Relaxed structures from a DFT study of interstitial O in amorphous In-Ga-Zn oxide (In:Ga:Zn = 1:1:4)

They can include metastable forms and reference structures, such as a clean host or a free molecule. Learned potentials proposed many of the starting structures, and made any amorphous part.

A periodic cell (Ga12In12O84Zn48), relaxed in r2SCAN:
156
Lattice="12.5209 0 0 0 12.5209 0 0 0 12.5209" pbc="T T T"
Zn 11.889 8.095 0.141
O 5.985 4.427 0.161
Zn 7.7 10.617 0.216
Zn 11.197 2.058 0.255
O 8.582 8.933 0.347
O 3.058 3.656 0.446
Ga 7.341 7.58 0.366
O 5.273 1.092 0.633
In 9.883 5.256 0.604
Ga 3.65 1.91 0.715
O 5.682 8.306 0.717
O 8.519 3.675 0.891
In 2.054 9.527 0.923
O 0.412 2.68 1.143
In 1.076 0.562 1.286
O 0.771 5.447 1.266
O 8.063 6.384 1.632
O 12.393 8.589 1.913
In 9.266 0.005 1.979
In 6.872 4.486 2.015
O 10.911 11.249 1.975
O 1.935 11.28 2.018
O 7.431 11.311 1.995
Zn 6.296 0.399 2.074
O 10.51 1.702 2.059
O 2.825 8.124 2.211
Ga 12.46 4.166 2.256
O 2.883 1.427 2.361
Zn 1.236 6.974 2.37
O 10.703 4.749 2.519
In 4.814 8.276 2.669
Zn 9.13 2.912 2.783
O 7.868 1.3 2.916
Ga 11.291 9.722 2.85
O 5.21 3.634 3.243
Zn 8.419 7.486 3.204
Zn 3.27 12.077 3.151
O 0.491 0.66 3.486
O 6.782 8.498 3.534
Zn 7.831 10.159 3.485
O 9.637 9.191 3.577
O 5.035 0.252 3.657
O 8.099 4.375 3.732
Zn 1.871 2.183 3.801
Zn 11.47 1.736 3.865
O 0.384 3.402 3.892
O 0.594 6.571 4.128
Ga 5.014 2.047 4.203
Zn 9.918 5.31 4.231
O 4.538 6.976 4.344
Zn 4.51 5.061 4.374
O 12.339 10.069 4.356
Ga 0.624 11.701 4.609
Zn 8.264 0.899 4.845
O 9.878 2.118 4.816
O 4.749 9.811 4.762
O 9.103 6.951 4.928
Zn 0.361 8.266 4.983
O 7.642 11.386 4.971
O 2.461 11.688 5.019
Zn 5.693 11.469 5.083
O 3.372 2.11 5.237
O 6.502 2.078 5.319
Zn 7.079 3.976 5.344
O 2.738 4.878 5.336
Zn 5.835 8.247 5.303
In 0.55 4.923 5.405
Zn 10.076 8.723 5.421
O 10.997 4.859 5.83
Zn 2.951 6.856 5.799
Zn 3.145 9.937 5.858
O 12.222 12.428 6.037
O 5.459 4.761 6.09
O 1.947 8.47 6.06
Zn 3.228 0.377 6.407
Zn 9.958 3.276 6.365
O 11.498 7.969 6.396
Ga 2.867 3.437 6.495
Zn 8.297 6.359 6.571
O 5.148 0.054 6.723
O 8.315 4.423 6.746
O 0.994 3.12 6.826
O 8.227 0.605 6.891
O 6.71 7.54 6.887
Zn 8.181 11.126 6.866
Ga 6.497 1.294 7.028
O 9.966 10.259 7.045
Zn 0.41 1.303 7.341
O 0.865 5.957 7.317
Ga 5.497 6.1 7.336
Ga 11.572 11.247 7.341
O 3.987 7.064 7.429
In 11.203 6.215 7.521
Zn 0.842 8.185 7.791
O 3.526 10.403 7.776
O 2.192 0.669 8.018
O 0.346 10.169 7.965
O 6.731 10.576 8.069
O 9.847 2.687 8.21
O 9.258 6.787 8.213
Zn 9.675 0.798 8.265
O 3.281 3.594 8.256
O 6.397 2.469 8.36
O 11.624 0.269 8.525
Zn 7.987 3.531 8.463
Zn 10.123 8.743 8.458
Zn 1.903 11.215 8.507
Zn 5.01 11.479 8.455
Zn 3.722 8.591 8.616
Zn 6.853 8.656 8.565
In 1.181 4.428 8.791
Zn 5.127 3.763 9.001
O 6.142 5.477 8.956
O 11.57 4.88 9.104
O 11.719 7.833 9.168
O 1.998 8.345 9.408
O 8.567 9.034 9.62
O 8.98 12.136 9.577
Zn 8.261 6.104 9.723
O 5.316 8.552 9.814
Zn 7.683 10.797 9.826
In 2.95 1.762 9.851
O 4.335 0.065 9.98
In 10.493 3.464 10.096
O 1.122 2.783 10.196
O 8.513 4.233 10.259
Zn 0.49 9.447 10.295
O 1.251 11.379 10.341
Zn 12.318 0.243 10.401
Zn 11.858 6.365 10.47
Zn 5.556 6.711 10.491
O 4.467 3.041 10.666
O 1.146 5.568 10.653
Zn 2.331 7.121 10.908
O 10.488 1.599 10.966
Ga 8.912 0.647 11.071
O 7.368 1.562 11.232
O 3.939 6.092 11.247
O 7.344 6.788 11.244
Zn 9.583 8.616 11.239
Zn 5.762 0.472 11.324
O 6.459 11.027 11.325
Zn 2.954 11.71 11.292
O 11.283 9.627 11.436
Zn 5.19 9.477 11.601
Zn 7.405 3.4 11.743
Ga 4.324 4.437 11.902
O 10.558 6.854 11.902
O 11.265 4.042 12.014
O 1.189 8.331 11.982
O 2.533 0.955 12.076
In 1.069 4.023 12.099
O 3.589 10.232 12.242
O 12.177 0.208 12.355
Zn 11.047 11.153 12.516
O 9.198 11.991 12.459
